Relaxed structures: R-3m Pt3Te4(0001) on P-3m1 MgBr2(0001)

12 cells of Pt3Te4(0001) on 13 of MgBr2(0001), with [1-100] along [7-5-20]; the film is strained by −0.4% and −0.4% in the plane and +0.9% along its normal. The learned potential PET-MAD placed the film on the substrate, for up to three pairs of terminations. DFT then relaxed up to 6 Å on each side of the interface, with the rest of the substrate held and the rest of the film rigid, and the same atoms of each slab alone.

The interface (78 Br, 39 Mg, 36 Pt and 48 Te atoms), relaxed in r2SCAN+rVV10:
201
Lattice="-3.8236 13.2454 0 -9.5591 -9.9341 0 0 0 43.2" pbc="T T F"
Br -9.557 -5.518 7.404
Br -5.733 -5.518 7.404
Br -11.469 -2.206 7.404
Br -7.645 -2.206 7.404
Br -3.821 -2.206 7.404
Br -9.557 1.105 7.404
Br -5.733 1.105 7.404
Br -1.91 1.105 7.404
Br -11.469 4.416 7.404
Br -7.645 4.416 7.404
Br -3.821 4.416 7.404
Br -5.733 7.728 7.404
Br -3.821 11.039 7.404
Mg -7.647 -6.62 8.906
Mg -9.559 -3.309 8.906
Mg -5.735 -3.309 8.906
Mg -11.471 0.002 8.906
Mg -7.647 0.002 8.906
Mg -3.823 0.002 8.906
Mg 0 0.002 8.906
Mg -9.559 3.314 8.906
Mg -5.735 3.314 8.906
Mg -1.912 3.314 8.906
Mg -7.647 6.625 8.906
Mg -3.823 6.625 8.906
Mg -5.735 9.937 8.906
Br -9.557 -7.725 10.401
Br -7.645 -4.414 10.401
Br -9.557 -1.103 10.401
Br -5.733 -1.103 10.401
Br -1.909 -1.103 10.401
Br -11.468 2.209 10.401
Br -7.645 2.209 10.401
Br -3.821 2.209 10.401
Br -9.557 5.52 10.401
Br -5.733 5.52 10.401
Br -1.909 5.52 10.401
Br -7.645 8.832 10.401
Br -3.821 8.832 10.401
Br -9.559 -5.519 13.661
Br -5.735 -5.519 13.661
Br -11.471 -2.208 13.661
Br -7.647 -2.208 13.661
Br -3.824 -2.208 13.661
Br -9.559 1.104 13.661
Br -5.735 1.104 13.661
Br -1.912 1.104 13.661
Br -11.471 4.415 13.661
Br -7.647 4.415 13.661
Br -3.824 4.415 13.661
Br -5.735 7.726 13.661
Br -3.824 11.038 13.661
Mg -7.647 -6.623 15.159
Mg -9.559 -3.311 15.159
Mg -5.735 -3.311 15.159
Mg -11.471 0 15.159
Mg -7.647 0 15.159
Mg -3.824 0 15.159
Mg 0 0 15.159
Mg -9.559 3.311 15.159
Mg -5.735 3.311 15.159
Mg -1.912 3.311 15.159
Mg -7.647 6.623 15.159
Mg -3.824 6.623 15.159
Mg -5.735 9.934 15.159
Br -9.559 -7.727 16.656
Br -7.647 -4.415 16.656
Br -9.559 -1.104 16.656
Br -5.735 -1.104 16.656
Br -1.912 -1.104 16.656
Br -11.471 2.208 16.656
Br -7.647 2.208 16.656
Br -3.824 2.208 16.656
Br -9.559 5.519 16.656
Br -5.735 5.519 16.656
Br -1.912 5.519 16.656
Br -7.647 8.83 16.656
Br -3.824 8.83 16.656
Br -9.56 -5.498 19.839
Br -5.706 -5.512 19.838
Br -9.563 1.064 19.841
Br -1.937 1.112 19.847
Br -11.472 4.407 19.799
Br -7.622 4.392 19.837
Br -3.847 11.019 19.845
Br -11.479 -2.221 19.875
Br -7.639 -2.213 19.878
Br -3.823 -2.208 19.881
Br -5.736 1.088 19.88
Br -3.822 4.419 19.874
Br -5.719 7.716 19.873
Mg -7.629 -6.622 21.29
Mg -11.488 -0.014 21.349
Mg -0.014 0.008 21.3
Mg -9.563 3.284 21.29
Mg -1.909 3.324 21.349
Mg -7.628 6.602 21.339
Mg -9.55 -3.317 21.373
Mg -5.716 -3.318 21.376
Mg -7.654 -0.023 21.378
Mg -3.831 0.005 21.384
Mg -5.737 3.294 21.37
Mg -3.821 6.615 21.393
Mg -5.737 9.933 21.376
Br -9.531 -7.706 22.791
Br -7.608 -4.438 22.842
Br -11.504 2.217 22.791
Br -7.68 2.178 22.843
Br -9.553 5.477 22.779
Br -9.582 -1.114 22.87
Br -5.735 -1.114 22.894
Br -1.912 -1.073 22.853
Br -3.815 2.222 22.874
Br -5.738 5.484 22.873
Br -1.888 5.521 22.879
Br -7.628 8.799 22.866
Br -3.839 8.835 22.881
Te -9.861 -8.366 26.426
Te -8.921 -4.493 26.401
Te -5.081 -3.373 26.378
Te -11.754 -1.741 26.395
Te -7.931 -0.622 26.378
Te -4.117 0.475 26.373
Te -10.782 2.132 26.429
Te -6.972 3.265 26.4
Te -3.175 4.343 26.392
Te -9.857 6.021 26.431
Te -6.023 7.124 26.395
Te -5.055 10.951 26.398
Pt -8.277 -6.693 27.626
Pt -11.144 -3.945 27.628
Pt -7.314 -2.834 27.601
Pt -3.478 -1.726 27.597
Pt -10.163 -0.087 27.617
Pt -6.351 1.04 27.596
Pt -2.544 2.136 27.612
Pt -13.033 2.677 27.624
Pt -9.209 3.807 27.625
Pt -5.396 4.918 27.625
Pt -8.256 7.678 27.619
Pt -4.423 8.758 27.628
Pt -10.506 -6.15 29.093
Pt -6.674 -5.034 29.082
Pt -9.537 -2.29 29.085
Pt -5.716 -1.173 29.06
Pt -1.89 -0.072 29.077
Pt -12.391 0.477 29.094
Pt -8.579 1.587 29.078
Pt -4.77 2.696 29.078
Pt -11.448 4.345 29.093
Pt -7.627 5.467 29.093
Pt -3.803 6.556 29.103
Pt -6.661 9.324 29.084
Te -9.862 -8.354 30.327
Te -8.908 -4.494 30.321
Te -5.08 -3.375 30.303
Te -11.764 -1.727 30.328
Te -7.946 -0.624 30.303
Te -4.13 0.483 30.298
Te -10.807 2.14 30.329
Te -7 3.25 30.316
Te -3.178 4.342 30.323
Te -9.864 6.008 30.329
Te -6.037 7.119 30.325
Te -5.07 10.975 30.319
Te -8.29 -6.685 32.948
Te -11.157 -3.925 32.948
Te -7.334 -2.821 32.948
Te -3.51 -1.718 32.948
Te -10.201 -0.062 32.948
Te -6.378 1.042 32.948
Te -2.554 2.146 32.948
Te -13.069 2.697 32.948
Te -9.245 3.801 32.948
Te -5.422 4.905 32.948
Te -8.29 7.664 32.948
Te -4.466 8.768 32.948
Pt -10.522 -6.134 34.344
Pt -6.698 -5.03 34.344
Pt -9.566 -2.271 34.344
Pt -5.742 -1.167 34.344
Pt -1.919 -0.063 34.344
Pt -12.434 0.488 34.344
Pt -8.61 1.592 34.344
Pt -4.786 2.696 34.344
Pt -11.478 4.352 34.344
Pt -7.654 5.455 34.344
Pt -3.83 6.559 34.344
Pt -6.698 9.319 34.344
Te -9.885 -8.34 35.758
Te -8.929 -4.477 35.758
Te -5.105 -3.373 35.758
Te -11.797 -1.718 35.758
Te -7.973 -0.614 35.758
Te -4.149 0.49 35.758
Te -10.841 2.146 35.758
Te -7.017 3.249 35.758
Te -3.193 4.353 35.758
Te -9.885 6.009 35.758
Te -6.061 7.113 35.758
Te -5.105 10.976 35.758

The strained slab of R-3m Pt3Te4(0001) alone (36 Pt and 48 Te atoms), relaxed in r2SCAN+rVV10:
84
Lattice="-3.8236 13.2454 0 -9.5591 -9.9341 0 0 0 23.04" pbc="T T F"
Te -9.843 -8.352 6.823
Te -8.887 -4.489 6.823
Te -5.064 -3.385 6.823
Te -11.755 -1.729 6.823
Te -7.931 -0.626 6.823
Te -4.108 0.478 6.823
Te -10.799 2.134 6.823
Te -6.975 3.238 6.823
Te -3.152 4.341 6.823
Te -9.843 5.997 6.823
Te -6.019 7.101 6.823
Te -5.064 10.964 6.823
Pt -8.257 -6.695 8.049
Pt -11.124 -3.936 8.049
Pt -7.301 -2.832 8.049
Pt -3.477 -1.728 8.049
Pt -10.168 -0.072 8.049
Pt -6.345 1.031 8.049
Pt -2.521 2.135 8.049
Pt -13.036 2.687 8.049
Pt -9.212 3.791 8.049
Pt -5.389 4.895 8.049
Pt -8.257 7.654 8.049
Pt -4.433 8.758 8.049
Pt -10.485 -6.144 9.52
Pt -6.662 -5.04 9.52
Pt -9.529 -2.28 9.52
Pt -5.706 -1.176 9.52
Pt -1.882 -0.073 9.52
Pt -12.397 0.479 9.52
Pt -8.573 1.583 9.52
Pt -4.75 2.687 9.52
Pt -11.441 4.342 9.52
Pt -7.617 5.446 9.52
Pt -3.794 6.55 9.52
Pt -6.661 9.309 9.52
Te -9.852 -8.35 10.756
Te -8.896 -4.487 10.756
Te -5.073 -3.383 10.756
Te -11.764 -1.727 10.756
Te -7.941 -0.624 10.756
Te -4.117 0.48 10.756
Te -10.808 2.136 10.756
Te -6.985 3.24 10.756
Te -3.161 4.343 10.756
Te -9.852 5.999 10.756
Te -6.029 7.103 10.756
Te -5.073 10.966 10.756
Te -8.268 -6.69 13.442
Te -11.135 -3.931 13.442
Te -7.312 -2.827 13.442
Te -3.488 -1.723 13.442
Te -10.18 -0.068 13.442
Te -6.356 1.036 13.442
Te -2.532 2.14 13.442
Te -13.047 2.692 13.442
Te -9.224 3.796 13.442
Te -5.4 4.899 13.442
Te -8.268 7.659 13.442
Te -4.444 8.763 13.442
Pt -10.5 -6.14 14.838
Pt -6.676 -5.036 14.838
Pt -9.544 -2.277 14.838
Pt -5.72 -1.173 14.838
Pt -1.897 -0.069 14.838
Pt -12.412 0.483 14.838
Pt -8.588 1.587 14.838
Pt -4.764 2.69 14.838
Pt -11.456 4.346 14.838
Pt -7.632 5.45 14.838
Pt -3.808 6.554 14.838
Pt -6.676 9.313 14.838
Te -9.863 -8.346 16.253
Te -8.907 -4.483 16.253
Te -5.084 -3.379 16.253
Te -11.775 -1.723 16.253
Te -7.951 -0.62 16.253
Te -4.128 0.484 16.253
Te -10.819 2.14 16.253
Te -6.995 3.244 16.253
Te -3.172 4.348 16.253
Te -9.863 6.003 16.253
Te -6.04 7.107 16.253
Te -5.084 10.97 16.253

The interface (78 Br, 39 Mg, 36 Pt and 48 Te atoms), relaxed in r2SCAN+rVV10:
201
Lattice="-3.8236 13.2454 0 -9.5591 -9.9341 0 0 0 43.2" pbc="T T F"
Br -9.557 -5.518 7.376
Br -5.733 -5.518 7.376
Br -11.469 -2.206 7.376
Br -7.645 -2.206 7.376
Br -3.821 -2.206 7.376
Br -9.557 1.105 7.376
Br -5.733 1.105 7.376
Br -1.91 1.105 7.376
Br -11.469 4.416 7.376
Br -7.645 4.416 7.376
Br -3.821 4.416 7.376
Br -5.733 7.728 7.376
Br -3.821 11.039 7.376
Mg -7.647 -6.62 8.879
Mg -9.559 -3.309 8.879
Mg -5.735 -3.309 8.879
Mg -11.471 0.002 8.879
Mg -7.647 0.002 8.879
Mg -3.823 0.002 8.879
Mg 0 0.002 8.879
Mg -9.559 3.314 8.879
Mg -5.735 3.314 8.879
Mg -1.912 3.314 8.879
Mg -7.647 6.625 8.879
Mg -3.823 6.625 8.879
Mg -5.735 9.937 8.879
Br -9.557 -7.725 10.373
Br -7.645 -4.414 10.373
Br -9.557 -1.103 10.373
Br -5.733 -1.103 10.373
Br -1.909 -1.103 10.373
Br -11.468 2.209 10.373
Br -7.645 2.209 10.373
Br -3.821 2.209 10.373
Br -9.557 5.52 10.373
Br -5.733 5.52 10.373
Br -1.909 5.52 10.373
Br -7.645 8.832 10.373
Br -3.821 8.832 10.373
Br -9.559 -5.519 13.633
Br -5.735 -5.519 13.633
Br -11.471 -2.208 13.633
Br -7.647 -2.208 13.633
Br -3.824 -2.208 13.633
Br -9.559 1.104 13.633
Br -5.735 1.104 13.633
Br -1.912 1.104 13.633
Br -11.471 4.415 13.633
Br -7.647 4.415 13.633
Br -3.824 4.415 13.633
Br -5.735 7.726 13.633
Br -3.824 11.038 13.633
Mg -7.647 -6.623 15.131
Mg -9.559 -3.311 15.131
Mg -5.735 -3.311 15.131
Mg -11.471 0 15.131
Mg -7.647 0 15.131
Mg -3.824 0 15.131
Mg 0 0 15.131
Mg -9.559 3.311 15.131
Mg -5.735 3.311 15.131
Mg -1.912 3.311 15.131
Mg -7.647 6.623 15.131
Mg -3.824 6.623 15.131
Mg -5.735 9.934 15.131
Br -9.559 -7.727 16.628
Br -7.647 -4.415 16.628
Br -9.559 -1.104 16.628
Br -5.735 -1.104 16.628
Br -1.912 -1.104 16.628
Br -11.471 2.208 16.628
Br -7.647 2.208 16.628
Br -3.824 2.208 16.628
Br -9.559 5.519 16.628
Br -5.735 5.519 16.628
Br -1.912 5.519 16.628
Br -7.647 8.83 16.628
Br -3.824 8.83 16.628
Br -9.566 -5.505 19.846
Br -5.735 -5.497 19.814
Br -11.471 -2.216 19.848
Br -7.661 -2.218 19.844
Br -9.582 1.085 19.802
Br -5.735 1.078 19.819
Br -1.919 1.106 19.846
Br -11.494 4.431 19.802
Br -7.64 4.413 19.775
Br -3.804 4.407 19.826
Br -5.714 7.735 19.826
Br -3.837 11.038 19.84
Br -3.821 -2.207 19.852
Mg -7.644 -6.608 21.312
Mg -5.731 -3.313 21.344
Mg -11.485 0.004 21.332
Mg -7.667 -0.011 21.313
Mg -0.012 0.013 21.332
Mg -9.57 3.317 21.255
Mg -5.738 3.293 21.282
Mg -7.632 6.622 21.278
Mg -3.815 6.614 21.338
Mg -9.564 -3.312 21.367
Mg -3.83 -0.009 21.351
Mg -1.915 3.31 21.35
Mg -5.729 9.937 21.353
Br -9.543 -7.706 22.833
Br -7.63 -4.411 22.847
Br -9.586 -1.088 22.842
Br -5.759 -1.109 22.838
Br -11.476 2.242 22.796
Br -7.679 2.208 22.762
Br -3.847 2.191 22.83
Br -9.536 5.524 22.759
Br -5.735 5.483 22.783
Br -7.625 8.81 22.825
Br -3.823 8.823 22.85
Br -1.913 -1.096 22.86
Br -1.916 5.505 22.865
Te -9.033 -5.299 26.448
Te -5.215 -4.195 26.447
Te -8.06 -1.434 26.45
Te -4.243 -0.32 26.437
Te -0.42 0.771 26.444
Te -2.326 7.403 26.446
Te -5.199 10.156 26.435
Te -10.92 1.318 26.46
Te -7.104 2.441 26.473
Te -3.29 3.552 26.453
Te -9.987 5.183 26.473
Te -6.163 6.305 26.464
Pt -3.607 -2.534 27.834
Pt -2.651 1.33 27.841
Pt -4.56 7.957 27.848
Pt -3.605 11.811 27.842
Pt -8.393 -7.505 27.855
Pt -7.434 -3.642 27.851
Pt -10.291 -0.883 27.855
Pt -6.468 0.223 27.853
Pt -9.34 2.981 27.868
Pt -5.516 4.096 27.865
Pt -1.695 5.196 27.854
Pt -8.392 6.849 27.859
Te -6.804 -5.847 29.238
Te -9.661 -3.089 29.238
Te -5.835 -1.988 29.227
Te -2.016 -0.88 29.219
Te -8.699 0.77 29.242
Te -4.877 1.882 29.235
Te -1.067 2.985 29.233
Te -11.581 3.531 29.237
Te -7.751 4.645 29.247
Te -3.924 5.755 29.239
Te -6.795 8.511 29.228
Te -2.967 9.608 29.231
Te -9.052 -5.286 31.864
Te -5.228 -4.182 31.864
Te -8.096 -1.423 31.864
Te -4.272 -0.319 31.864
Te -0.448 0.785 31.864
Te -10.963 1.337 31.864
Te -7.14 2.44 31.864
Te -3.316 3.544 31.864
Te -10.007 5.2 31.864
Te -6.184 6.304 31.864
Te -2.36 7.407 31.864
Te -5.228 10.167 31.864
Pt -8.412 -7.493 33.103
Pt -7.456 -3.63 33.103
Pt -3.632 -2.526 33.103
Pt -10.324 -0.871 33.103
Pt -6.5 0.233 33.103
Pt -2.676 1.337 33.103
Pt -9.368 2.993 33.103
Pt -5.544 4.097 33.103
Pt -1.72 5.2 33.103
Pt -8.412 6.856 33.103
Pt -4.588 7.96 33.103
Pt -3.632 11.823 33.103
Pt -6.819 -5.839 34.582
Pt -9.687 -3.08 34.582
Pt -5.863 -1.976 34.582
Pt -2.04 -0.872 34.582
Pt -8.731 0.783 34.582
Pt -4.907 1.887 34.582
Pt -1.084 2.991 34.582
Pt -11.599 3.543 34.582
Pt -7.775 4.646 34.582
Pt -3.951 5.75 34.582
Pt -6.819 8.51 34.582
Pt -2.995 9.614 34.582
Te -9.05 -5.288 35.803
Te -5.227 -4.184 35.803
Te -8.094 -1.424 35.803
Te -4.271 -0.321 35.803
Te -0.447 0.783 35.803
Te -10.962 1.335 35.803
Te -7.138 2.439 35.803
Te -3.315 3.543 35.803
Te -10.006 5.198 35.803
Te -6.182 6.302 35.803
Te -2.359 7.406 35.803
Te -5.226 10.165 35.803

The strained slab of R-3m Pt3Te4(0001) alone (36 Pt and 48 Te atoms), relaxed in r2SCAN+rVV10:
84
Lattice="-3.8236 13.2454 0 -9.5591 -9.9341 0 0 0 23.04" pbc="T T F"
Te -9.013 -5.294 6.848
Te -5.19 -4.19 6.848
Te -8.057 -1.431 6.847
Te -4.234 -0.327 6.847
Te -0.41 0.777 6.847
Te -10.925 1.329 6.848
Te -7.101 2.432 6.847
Te -3.278 3.536 6.848
Te -9.969 5.192 6.847
Te -6.146 6.296 6.848
Te -2.322 7.4 6.847
Te -5.19 10.159 6.847
Pt -8.376 -7.502 8.25
Pt -7.421 -3.638 8.25
Pt -3.596 -2.534 8.25
Pt -10.288 -0.879 8.25
Pt -6.465 0.225 8.25
Pt -2.641 1.329 8.25
Pt -9.332 2.985 8.25
Pt -5.509 4.088 8.25
Pt -1.685 5.192 8.25
Pt -8.377 6.847 8.25
Pt -4.552 7.952 8.25
Pt -3.597 11.815 8.25
Te -6.785 -5.845 9.634
Te -9.653 -3.086 9.634
Te -5.829 -1.982 9.633
Te -2.006 -0.878 9.634
Te -8.697 0.777 9.633
Te -4.873 1.881 9.634
Te -1.049 2.985 9.633
Te -11.565 3.536 9.633
Te -7.741 4.641 9.634
Te -3.917 5.744 9.633
Te -6.785 8.504 9.633
Te -2.961 9.608 9.633
Te -9.023 -5.283 12.315
Te -5.2 -4.179 12.315
Te -8.068 -1.419 12.315
Te -4.244 -0.316 12.315
Te -0.42 0.788 12.315
Te -10.935 1.34 12.315
Te -7.112 2.444 12.315
Te -3.288 3.548 12.315
Te -9.979 5.203 12.315
Te -6.156 6.307 12.315
Te -2.332 7.411 12.315
Te -5.2 10.17 12.315
Pt -8.384 -7.49 13.553
Pt -7.428 -3.627 13.553
Pt -3.604 -2.523 13.553
Pt -10.296 -0.867 13.553
Pt -6.472 0.237 13.553
Pt -2.648 1.34 13.553
Pt -9.34 2.996 13.553
Pt -5.516 4.1 13.553
Pt -1.692 5.204 13.553
Pt -8.384 6.859 13.553
Pt -4.56 7.963 13.553
Pt -3.604 11.826 13.553
Pt -6.791 -5.836 15.033
Pt -9.659 -3.077 15.033
Pt -5.835 -1.973 15.033
Pt -2.011 -0.869 15.033
Pt -8.703 0.787 15.033
Pt -4.879 1.89 15.033
Pt -1.056 2.994 15.033
Pt -11.571 3.546 15.033
Pt -7.747 4.65 15.033
Pt -3.923 5.754 15.033
Pt -6.791 8.513 15.033
Pt -2.967 9.617 15.033
Te -9.022 -5.284 16.253
Te -5.198 -4.18 16.253
Te -8.066 -1.421 16.253
Te -4.242 -0.317 16.253
Te -0.419 0.787 16.253
Te -10.934 1.338 16.253
Te -7.11 2.442 16.253
Te -3.287 3.546 16.253
Te -9.978 5.202 16.253
Te -6.154 6.306 16.253
Te -2.331 7.409 16.253
Te -5.198 10.169 16.253
